Fr4K2I3Cl3 (P-3m1)

Fr4K2I3Cl3 was derived from Fr2KI3 (P-3m1; itself a constructed crystal) by rearranging the K and Fr atoms into a pattern of space group P-3m1, then replacing 50% of the I by Cl in an ordered pattern.

Method
r2SCAN: meta-GGA DFT (VASP), gave the structure
HSE06: hybrid DFT (VASP), relaxed for itself

Computing times, on virtual CPUs of a shared Intel Xeon server
Method | k-points | One run
r2SCAN (VASP) | 6×6×1 | 6.1 min on 4 CPUs
TPSS (VASP) | 6×6×1 | 73 min on 1 CPU
DD-PBE0 (VASP) | 3×3×1 | 4 min on 8 CPUs
HSE06 (VASP) | 3×3×1 | 4.8 min on 16 CPUs
One run is the wall time to compute the 12-atom cell from scratch, at fixed geometry with those k-points, plus any analysis of its bands, orbitals and charges, which differs between methods. One run of DD-PBE0 (VASP) leaves out the run for its permittivity. Semilocal runs correct the energies, forces and stresses of HSE06 (VASP) for a coarse k-mesh, and a single run's time leaves them out.

Spin-orbit coupling is left out of the properties listed below, though the crystal holds I. The formation energy's elemental references include the I2 molecule. The HSE06 k-mesh is coarse, which can put its gap about 0.05 eV off.

Structure
{"space_group": "P-3m1 (No. 164)", "abc_angstrom": [5.075, 5.075, 25.53], "angles": [90, 90, 120], "sites": [["Fr", "2c", 0, 0, 0.2196], ["I", "1a", 0, 0, 0], ["Cl", "1b", 0, 0, 0.5], ["Cl", "2d", 0.3333, 0.6667, 0.1393], ["I", "2d", 0.6667, 0.3333, 0.3196], ["K", "2d", 0.6667, 0.3333, 0.0782], ["Fr", "2d", 0.3333, 0.6667, 0.4196]]}

Properties
Property | Method and value
Band gap (eV) | r2SCAN gives 4.01, HSE06 gives 4.50
Formation energy (eV/atom) | r2SCAN gives −1.974, HSE06 gives −1.818
Volume per atom (Å³) | r2SCAN gives 47.45, HSE06 gives 48.36
Bulk modulus (GPa) | r2SCAN gives 12

In r2SCAN the gap is direct in this ordered cell; the valence edge is mainly I p; the conduction edge is mainly Fr s and I s. The hybrid DD-PBE0 in the program VASP disagrees on the band gap, giving 5.94 eV.

Stability
At 0 K, the machine-learned potential PET-MAD-S 1.6 finds no imaginary vibration in a supercell of 48 atoms. Its r2SCAN energy of mixing from Fr2KI3 and Fr2KCl3 in the P-3m1 structure is +13 meV/atom.